Relaxed structures from a DFT study of interstitial O at the Σ11 (113)[1-10] symmetric tilt grain boundary in fluorite NiSi2

They can include metastable forms and reference structures, such as a clean host or a free molecule. Learned potentials proposed many of the starting structures, and made any amorphous part.

A periodic cell (Ni42OSi84), relaxed in r2SCAN with the first 21 atoms held:
127
Lattice="5.7128 -6.3158 0 5.7128 6.3158 0 0 0 23.3645" pbc="T T T"
Si 3.197 -3.366 0
Si 7.006 -3.366 0
Si 5.135 -1.866 0
Si 8.944 -1.866 0
Ni 1.745 0.496 0
Ni 5.553 0.496 0
Ni 9.362 0.496 0
Si 5.102 2.95 0
Si 7.039 4.45 0
Si 3.672 -0.09 1.33
Si 7.48 -0.09 1.33
Si 11.289 -0.09 1.33
Ni 3.865 -2.356 1.942
Ni 7.674 -2.356 1.942
Ni 5.769 3.96 1.942
Ni 3.865 -2.356 21.422
Ni 7.674 -2.356 21.422
Ni 5.769 3.96 21.422
Si 3.672 -0.09 22.034
Si 7.48 -0.09 22.034
Si 11.289 -0.09 22.034
Si 1.853 1.624 2.092
Si 5.662 1.624 2.091
Si 9.47 1.624 2.091
Si 7.642 3.423 3.048
Si 5.739 -2.884 3.057
Si 3.834 3.428 3.054
Ni 7.582 1.078 3.349
Ni 5.675 -5.231 3.357
Ni 3.776 1.078 3.35
Si 3.798 -1.192 3.86
Si 7.607 -1.192 3.861
Si 5.696 5.129 3.851
Si 1.875 0.526 4.566
Si 5.685 0.526 4.573
Si 9.488 0.524 4.571
Ni 1.885 -1.734 5.111
Ni 5.708 -1.726 5.134
Ni 9.519 -1.731 5.128
Si 3.776 2.281 5.348
Si 5.67 -4.03 5.361
Si 7.575 2.277 5.351
Si 3.79 -2.322 6.291
Si 7.613 -2.29 6.32
Si 5.703 4.01 6.313
Ni 1.868 1.722 6.536
Ni 5.676 1.7 6.548
Ni 9.465 1.704 6.541
Si 5.699 -0.56 7.116
Si 1.865 -0.541 7.062
Si 9.511 -0.544 7.091
Si 5.675 -5.143 7.795
Si 3.763 1.174 7.798
Si 7.573 1.186 7.858
Ni 3.751 -1.139 8.253
Ni 7.623 -1.085 8.312
Ni 5.709 5.221 8.303
Si 3.721 -3.472 8.644
Si 7.564 -3.431 8.63
Si 5.654 2.876 8.608
Si 1.891 -1.664 9.576
Si 5.719 -1.648 9.585
Si 9.542 -1.608 9.56
Ni 5.63 -3.988 9.712
Ni 3.754 2.352 9.739
Ni 7.456 2.329 9.832
Si 3.811 0.061 10.169
Si 0.192 0.085 10.326
Si 7.793 0.083 10.376
Si 4.391 -4.48 11.685
Si 6.389 -3.103 11.681
Ni 6.219 -0.919 11.716
Ni 2.181 -0.503 11.687
Ni 9.776 -0.474 11.655
Si 2.536 1.848 11.683
Si 8.31 3.398 11.692
Si 4.34 3.527 11.691
Si 6.192 2.125 11.831
O 5.273 0.717 12.219
Si 0.215 0.044 13.009
Si 7.891 0.099 13.023
Si 3.857 0.314 13.109
Ni 7.569 2.374 13.636
Ni 5.682 -4.072 13.653
Ni 3.689 2.548 13.689
Si 5.805 -1.766 13.818
Si 1.96 -1.632 13.793
Si 9.594 -1.507 13.816
Si 3.817 -3.416 14.725
Si 7.534 -3.384 14.806
Si 5.689 2.914 14.766
Ni 3.885 -1.015 14.96
Ni 7.657 -1.048 15.089
Ni 5.77 5.234 15.073
Si 3.817 1.258 15.547
Si 5.727 -5.151 15.598
Si 7.613 1.214 15.568
Si 1.965 -0.51 16.25
Si 5.741 -0.498 16.262
Si 9.563 -0.507 16.287
Ni 1.909 1.742 16.844
Ni 5.701 1.743 16.844
Ni 9.521 1.761 16.825
Si 3.845 -2.242 17.006
Si 7.647 -2.26 17.076
Si 5.739 4.043 17.065
Si 5.71 -4.011 18.027
Si 3.807 2.32 18.033
Si 7.614 2.307 18.016
Ni 1.945 -1.696 18.216
Ni 5.729 -1.699 18.227
Ni 9.551 -1.687 18.251
Si 1.901 0.549 18.805
Si 5.703 0.549 18.8
Si 9.514 0.564 18.8
Si 3.825 -1.174 19.51
Si 7.626 -1.168 19.512
Si 5.739 5.144 19.51
Ni 5.699 -5.222 20.023
Ni 3.793 1.095 20.024
Ni 7.598 1.098 20.018
Si 5.743 -2.868 20.306
Si 3.843 3.448 20.314
Si 7.652 3.451 20.299
Si 1.868 1.629 21.281
Si 5.675 1.629 21.28
Si 9.484 1.628 21.279

A slab (Ni42OSi84), relaxed in r2SCAN with the first 21 atoms held:
127
Lattice="5.7128 -6.3158 0 5.7128 6.3158 0 0 0 35.05" pbc="T T F"
Ni 3.911 -2.376 16.39
Ni 7.72 -2.376 16.39
Ni 5.816 3.94 16.39
Si 3.719 -0.104 16.989
Si 7.528 -0.104 16.989
Si 5.624 6.212 16.989
Si 3.239 -3.394 18.323
Si 7.047 -3.394 18.323
Si 5.179 -1.893 18.329
Si 8.988 -1.893 18.329
Ni 1.791 0.472 18.328
Ni 5.599 0.472 18.328
Ni 9.408 0.472 18.328
Si 5.143 2.922 18.323
Si 7.084 4.423 18.329
Si 3.718 -0.099 19.673
Si 7.527 -0.099 19.673
Si 5.623 6.217 19.673
Ni 3.9 -2.373 20.252
Ni 7.709 -2.373 20.252
Ni 5.804 3.943 20.252
Si 5.751 -2.814 6.496
Si 3.847 3.502 6.496
Si 7.655 3.502 6.496
Ni 1.943 -0.481 6.909
Ni 5.751 -0.481 6.909
Ni 9.56 -0.482 6.909
Si 1.938 1.876 7.084
Si 5.746 1.876 7.084
Si 9.554 1.876 7.084
Si 5.752 -6.229 7.939
Si 3.848 0.087 7.939
Si 7.657 0.087 7.939
Ni 5.747 -3.957 8.576
Ni 3.843 2.359 8.576
Ni 7.651 2.359 8.575
Si 1.941 -1.659 8.811
Si 5.749 -1.659 8.811
Si 9.558 -1.659 8.811
Si 3.843 -3.405 9.695
Si 7.651 -3.405 9.695
Si 5.747 2.911 9.695
Ni 3.846 -1.089 10.038
Ni 7.655 -1.089 10.038
Ni 5.75 5.227 10.037
Si 5.743 -5.142 10.489
Si 3.839 1.174 10.489
Si 7.647 1.174 10.489
Si 1.941 -0.551 11.232
Si 5.75 -0.551 11.232
Si 9.559 -0.551 11.232
Ni 1.932 1.724 11.746
Ni 5.741 1.725 11.746
Ni 9.549 1.725 11.746
Si 3.85 -2.285 12.031
Si 7.659 -2.285 12.031
Si 5.755 4.031 12.031
Si 5.741 -4.031 12.957
Si 3.836 2.284 12.957
Si 7.645 2.284 12.958
Ni 1.946 -1.725 13.214
Ni 5.755 -1.725 13.213
Ni 9.563 -1.724 13.213
Si 1.933 0.533 13.733
Si 5.741 0.533 13.732
Si 9.55 0.534 13.733
Si 3.847 -1.197 14.479
Si 7.656 -1.197 14.479
Si 5.751 5.119 14.479
Ni 5.735 -5.24 14.96
Ni 3.83 1.076 14.959
Ni 7.639 1.076 14.96
Si 5.787 -2.893 15.27
Si 3.883 3.423 15.27
Si 7.692 3.423 15.271
Si 1.906 1.607 16.233
Si 5.713 1.607 16.232
Si 9.523 1.608 16.232
Si 1.895 1.612 20.424
Si 5.702 1.613 20.425
Si 9.511 1.613 20.425
Si 5.778 -2.884 21.392
Si 3.868 3.428 21.39
Si 7.68 3.421 21.363
Ni 5.722 -5.227 21.695
Ni 3.819 1.089 21.703
Ni 7.623 1.085 21.692
Si 3.85 -1.191 22.166
Si 7.642 -1.194 22.172
Si 5.727 5.128 22.166
Si 5.731 0.532 22.928
Si 9.535 0.539 22.92
Si 1.919 0.552 22.939
Ni 1.939 -1.717 23.383
Ni 5.759 -1.725 23.446
Ni 9.535 -1.716 23.444
Si 5.722 -4.028 23.71
Si 3.819 2.297 23.717
Si 7.624 2.3 23.693
Si 3.825 -2.291 24.594
Si 5.758 4.028 24.575
Si 7.651 -2.254 24.693
Ni 5.731 1.735 24.905
Ni 9.516 1.737 24.89
Ni 1.911 1.767 24.929
Si 5.758 -0.553 25.43
Si 1.941 -0.53 25.371
Si 9.528 -0.522 25.432
Si 3.827 1.155 26.147
Si 5.699 -5.117 26.157
Si 7.638 1.203 26.183
Ni 3.816 -1.108 26.506
Ni 5.758 5.247 26.469
Ni 7.663 -1.064 26.689
Si 3.817 -3.394 27.019
Si 5.72 2.976 26.994
Si 7.637 -3.4 27.096
Si 9.616 -1.71 27.832
Si 5.663 -1.629 27.946
Si 1.919 -1.536 27.982
Ni 3.862 2.303 28.039
Ni 7.591 2.454 28.05
Ni 5.711 -3.957 28.077
Si 0.103 0.11 28.584
Si 3.867 0.051 28.564
Si 7.293 0.275 28.569
O 10.17 -0.766 29.106

A slab (Ni42OSi84), relaxed in r2SCAN with the first 21 atoms held:
127
Lattice="5.7128 -6.3158 0 5.7128 6.3158 0 0 0 35.05" pbc="T T F"
Ni 3.911 -2.376 16.39
Ni 7.72 -2.376 16.39
Ni 5.816 3.94 16.39
Si 3.719 -0.104 16.989
Si 7.528 -0.104 16.989
Si 5.624 6.212 16.989
Si 3.239 -3.394 18.323
Si 7.047 -3.394 18.323
Si 5.179 -1.893 18.329
Si 8.988 -1.893 18.329
Ni 1.791 0.472 18.328
Ni 5.599 0.472 18.328
Ni 9.408 0.472 18.328
Si 5.143 2.922 18.323
Si 7.084 4.423 18.329
Si 3.718 -0.099 19.673
Si 7.527 -0.099 19.673
Si 5.623 6.217 19.673
Ni 3.9 -2.373 20.252
Ni 7.709 -2.373 20.252
Ni 5.804 3.943 20.252
Si 5.751 -2.815 6.496
Si 3.847 3.5 6.496
Si 7.656 3.5 6.497
Ni 1.943 -0.483 6.909
Ni 5.752 -0.483 6.909
Ni 9.56 -0.483 6.909
Si 1.938 1.874 7.084
Si 5.746 1.874 7.084
Si 9.555 1.875 7.084
Si 5.752 -6.23 7.939
Si 3.848 0.085 7.939
Si 7.657 0.085 7.939
Ni 5.747 -3.958 8.575
Ni 3.843 2.357 8.576
Ni 7.652 2.357 8.576
Si 1.941 -1.661 8.811
Si 5.749 -1.661 8.811
Si 9.558 -1.661 8.811
Si 3.843 -3.406 9.695
Si 7.652 -3.406 9.695
Si 5.747 2.91 9.695
Ni 3.846 -1.09 10.038
Ni 7.655 -1.09 10.038
Ni 5.75 5.225 10.038
Si 5.743 -5.143 10.489
Si 3.839 1.173 10.489
Si 7.647 1.173 10.49
Si 1.942 -0.551 11.232
Si 5.75 -0.552 11.232
Si 9.559 -0.552 11.232
Ni 1.932 1.724 11.746
Ni 5.741 1.724 11.746
Ni 9.55 1.724 11.746
Si 3.851 -2.286 12.031
Si 7.659 -2.286 12.031
Si 5.755 4.03 12.031
Si 5.741 -4.032 12.957
Si 3.837 2.284 12.957
Si 7.645 2.284 12.957
Ni 1.946 -1.725 13.213
Ni 5.755 -1.725 13.213
Ni 9.563 -1.725 13.213
Si 1.933 0.533 13.733
Si 5.742 0.533 13.733
Si 9.55 0.533 13.733
Si 3.847 -1.197 14.479
Si 7.656 -1.197 14.479
Si 5.752 5.119 14.479
Ni 5.735 -5.24 14.961
Ni 3.831 1.076 14.96
Ni 7.64 1.075 14.958
Si 5.788 -2.892 15.271
Si 3.883 3.423 15.271
Si 7.692 3.422 15.27
Si 1.906 1.608 16.232
Si 5.716 1.607 16.232
Si 9.522 1.607 16.233
Si 1.898 1.614 20.424
Si 5.707 1.612 20.424
Si 9.511 1.612 20.425
Si 5.773 -2.891 21.375
Si 3.873 3.427 21.379
Si 7.678 3.428 21.396
Ni 5.723 -5.231 21.69
Ni 3.824 1.084 21.69
Ni 7.63 1.089 21.709
Si 3.823 -1.194 22.171
Si 7.644 -1.189 22.166
Si 5.745 5.122 22.17
Si 1.923 0.532 22.907
Si 5.727 0.545 22.939
Si 9.546 0.543 22.938
Ni 5.729 -1.719 23.407
Ni 9.562 -1.718 23.418
Ni 1.929 -1.724 23.455
Si 5.727 -4.022 23.695
Si 3.823 2.293 23.695
Si 7.632 2.292 23.727
Si 3.85 -2.274 24.64
Si 7.641 -2.299 24.564
Si 5.726 4.049 24.656
Ni 1.918 1.723 24.875
Ni 5.708 1.759 24.923
Ni 9.556 1.752 24.921
Si 1.924 -0.535 25.421
Si 5.715 -0.532 25.398
Si 9.569 -0.535 25.412
Si 7.633 1.156 26.132
Si 5.756 -5.119 26.181
Si 3.799 1.194 26.174
Ni 7.635 -1.096 26.448
Ni 3.846 -1.083 26.596
Ni 5.727 5.239 26.63
Si 7.644 -3.348 26.956
Si 3.868 -3.406 27.079
Si 5.707 2.906 27.087
Si 1.934 -1.781 27.712
Si 9.485 -1.588 27.949
Si 5.771 -1.569 27.968
Ni 7.646 2.28 28.036
Ni 5.813 -3.886 28.066
Ni 3.763 2.416 28.065
Si 7.646 0.021 28.547
Si 0.241 0.23 28.608
Si 3.683 0.213 28.595
O 1.973 -0.506 28.91

A slab (Ni42OSi84), relaxed in r2SCAN with the first 21 atoms held:
127
Lattice="5.7128 -6.3158 0 5.7128 6.3158 0 0 0 35.05" pbc="T T F"
Ni 3.911 -2.376 16.39
Ni 7.72 -2.376 16.39
Ni 5.816 3.94 16.39
Si 3.719 -0.104 16.989
Si 7.528 -0.104 16.989
Si 5.624 6.212 16.989
Si 3.239 -3.394 18.323
Si 7.047 -3.394 18.323
Si 5.179 -1.893 18.329
Si 8.988 -1.893 18.329
Ni 1.791 0.472 18.328
Ni 5.599 0.472 18.328
Ni 9.408 0.472 18.328
Si 5.143 2.922 18.323
Si 7.084 4.423 18.329
Si 3.718 -0.099 19.673
Si 7.527 -0.099 19.673
Si 5.623 6.217 19.673
Ni 3.9 -2.373 20.252
Ni 7.709 -2.373 20.252
Ni 5.804 3.943 20.252
O 7.67 -3.419 6.191
Si 5.92 -2.695 6.452
Si 7.653 3.424 6.518
Si 3.698 3.615 6.454
Ni 5.827 -0.457 6.915
Ni 9.482 -0.464 6.915
Ni 1.942 -0.606 6.951
Si 9.52 1.846 7.105
Si 5.769 1.856 7.094
Si 1.941 1.635 7.389
Si 5.712 -6.283 7.888
Si 3.884 0.036 7.894
Si 7.655 0.098 8.035
Ni 5.736 -3.972 8.502
Ni 3.855 2.344 8.513
Ni 7.649 2.33 8.643
Si 5.779 -1.671 8.816
Si 9.525 -1.672 8.817
Si 1.939 -1.714 8.861
Si 3.859 -3.408 9.687
Si 7.649 -3.405 9.682
Si 5.73 2.91 9.692
Ni 3.865 -1.09 10.026
Ni 5.729 5.228 10.025
Ni 7.653 -1.123 10.088
Si 5.727 -5.143 10.464
Si 7.645 1.147 10.533
Si 3.854 1.171 10.469
Si 1.94 -0.554 11.211
Si 9.56 -0.557 11.249
Si 5.746 -0.558 11.251
Ni 1.931 1.718 11.708
Ni 9.558 1.722 11.747
Ni 5.731 1.722 11.75
Si 3.856 -2.288 12.027
Si 5.748 4.028 12.028
Si 7.659 -2.301 12.064
Si 5.747 -4.035 12.952
Si 3.827 2.281 12.953
Si 7.645 2.284 12.955
Ni 1.946 -1.723 13.195
Ni 5.749 -1.731 13.225
Ni 9.567 -1.73 13.225
Si 1.933 0.532 13.718
Si 5.737 0.53 13.737
Si 9.554 0.53 13.736
Si 3.841 -1.199 14.479
Si 7.655 -1.197 14.482
Si 5.756 5.116 14.479
Ni 5.742 -5.24 14.955
Ni 3.823 1.076 14.955
Ni 7.639 1.077 14.957
Si 5.788 -2.896 15.278
Si 3.884 3.42 15.278
Si 7.691 3.427 15.265
Si 1.905 1.608 16.234
Si 5.711 1.606 16.232
Si 9.525 1.607 16.232
Si 1.895 1.613 20.426
Si 5.703 1.613 20.426
Si 9.513 1.613 20.426
Si 5.775 -2.888 21.382
Si 3.871 3.428 21.382
Si 7.679 3.428 21.382
Ni 5.724 -5.227 21.699
Ni 3.819 1.089 21.699
Ni 7.627 1.089 21.699
Si 3.832 -1.188 22.164
Si 7.641 -1.188 22.164
Si 5.737 5.128 22.164
Si 1.921 0.549 22.94
Si 5.729 0.549 22.939
Si 9.538 0.549 22.939
Ni 1.93 -1.716 23.413
Ni 5.739 -1.716 23.413
Ni 9.547 -1.716 23.413
Si 5.727 -4.016 23.711
Si 3.822 2.3 23.711
Si 7.631 2.3 23.712
Si 3.834 -2.265 24.616
Si 7.643 -2.265 24.616
Si 5.738 4.051 24.616
Ni 1.918 1.76 24.919
Ni 5.726 1.76 24.918
Ni 9.535 1.76 24.918
Si 1.93 -0.529 25.398
Si 5.739 -0.529 25.398
Si 9.547 -0.529 25.398
Si 5.728 -5.104 26.185
Si 3.824 1.212 26.185
Si 7.633 1.212 26.184
Ni 3.834 -1.062 26.527
Ni 7.643 -1.062 26.528
Ni 5.738 5.254 26.527
Si 3.832 -3.353 27.044
Si 7.641 -3.353 27.044
Si 5.736 2.963 27.044
Si 1.925 -1.544 27.978
Si 5.734 -1.545 27.978
Si 9.543 -1.544 27.978
Ni 5.736 -3.907 28.075
Ni 3.832 2.409 28.075
Ni 7.64 2.409 28.074
Si 5.739 -6.203 28.562
Si 3.835 0.113 28.562
Si 7.644 0.114 28.562

A slab (Ni42OSi84), relaxed in r2SCAN with the first 21 atoms held:
127
Lattice="5.7128 -6.3158 0 5.7128 6.3158 0 0 0 35.05" pbc="T T F"
Ni 3.911 -2.376 16.39
Ni 7.72 -2.376 16.39
Ni 5.816 3.94 16.39
Si 3.719 -0.104 16.989
Si 7.528 -0.104 16.989
Si 5.624 6.212 16.989
Si 3.239 -3.394 18.323
Si 7.047 -3.394 18.323
Si 5.179 -1.893 18.329
Si 8.988 -1.893 18.329
Ni 1.791 0.472 18.328
Ni 5.599 0.472 18.328
Ni 9.408 0.472 18.328
Si 5.143 2.922 18.323
Si 7.084 4.423 18.329
Si 3.718 -0.099 19.673
Si 7.527 -0.099 19.673
Si 5.623 6.217 19.673
Ni 3.9 -2.373 20.252
Ni 7.709 -2.373 20.252
Ni 5.804 3.943 20.252
O 8.936 2.657 5.984
Si 6.082 -2.646 6.472
Si 3.802 3.439 6.496
Si 7.562 3.52 6.487
Ni 9.518 -0.591 6.943
Ni 1.955 -0.517 6.904
Ni 5.799 -0.436 6.928
Si 1.998 1.803 7.134
Si 5.746 1.884 7.068
Si 9.483 1.709 7.256
Si 5.743 -6.267 7.875
Si 3.86 0.044 7.957
Si 7.661 0.094 7.991
Ni 5.722 -3.951 8.431
Ni 3.858 2.314 8.596
Ni 7.63 2.353 8.627
Si 1.975 -1.669 8.831
Si 5.743 -1.662 8.811
Si 9.551 -1.715 8.847
Si 3.854 -3.394 9.666
Si 7.631 -3.423 9.669
Si 5.735 2.907 9.718
Ni 5.759 5.236 10.011
Ni 3.863 -1.109 10.066
Ni 7.65 -1.109 10.053
Si 5.737 -5.129 10.417
Si 3.844 1.153 10.512
Si 7.629 1.158 10.528
Si 1.941 -0.558 11.228
Si 9.565 -0.553 11.224
Si 5.755 -0.555 11.254
Ni 1.911 1.72 11.717
Ni 9.563 1.724 11.715
Ni 5.73 1.721 11.774
Si 3.856 -2.295 12.048
Si 7.657 -2.297 12.044
Si 5.757 4.034 12.025
Si 5.737 -4.034 12.952
Si 3.82 2.282 12.956
Si 7.653 2.284 12.952
Ni 1.945 -1.726 13.21
Ni 5.758 -1.729 13.226
Ni 9.568 -1.725 13.206
Si 1.924 0.534 13.722
Si 5.737 0.528 13.749
Si 9.556 0.533 13.722
Si 3.845 -1.198 14.48
Si 7.661 -1.198 14.48
Si 5.75 5.117 14.48
Ni 5.733 -5.239 14.957
Ni 3.817 1.076 14.959
Ni 7.647 1.078 14.954
Si 5.788 -2.897 15.278
Si 3.883 3.425 15.27
Si 7.693 3.426 15.271
Si 1.901 1.607 16.236
Si 5.712 1.606 16.23
Si 9.524 1.608 16.234
Si 1.894 1.613 20.427
Si 5.704 1.613 20.426
Si 9.512 1.613 20.426
Si 5.775 -2.888 21.382
Si 3.87 3.428 21.382
Si 7.679 3.428 21.382
Ni 5.723 -5.226 21.7
Ni 3.819 1.09 21.699
Ni 7.627 1.089 21.699
Si 3.832 -1.188 22.164
Si 7.641 -1.188 22.164
Si 5.737 5.128 22.164
Si 1.921 0.549 22.94
Si 5.73 0.549 22.94
Si 9.538 0.549 22.94
Ni 1.93 -1.715 23.413
Ni 5.739 -1.715 23.413
Ni 9.547 -1.715 23.413
Si 5.726 -4.015 23.712
Si 3.822 2.301 23.712
Si 7.631 2.301 23.711
Si 3.834 -2.264 24.616
Si 7.643 -2.264 24.616
Si 5.739 4.052 24.616
Ni 1.918 1.76 24.918
Ni 5.727 1.761 24.918
Ni 9.535 1.761 24.919
Si 1.93 -0.529 25.398
Si 5.738 -0.528 25.398
Si 9.547 -0.528 25.398
Si 5.728 -5.103 26.185
Si 3.824 1.213 26.185
Si 7.633 1.213 26.185
Ni 3.834 -1.061 26.528
Ni 7.643 -1.061 26.527
Ni 5.739 5.254 26.528
Si 3.832 -3.352 27.045
Si 7.641 -3.352 27.045
Si 5.737 2.964 27.045
Si 1.925 -1.544 27.978
Si 5.734 -1.544 27.978
Si 9.542 -1.543 27.978
Ni 5.736 -3.907 28.075
Ni 3.832 2.41 28.075
Ni 7.64 2.409 28.075
Si 5.739 -6.202 28.563
Si 3.835 0.114 28.563
Si 7.643 0.114 28.563
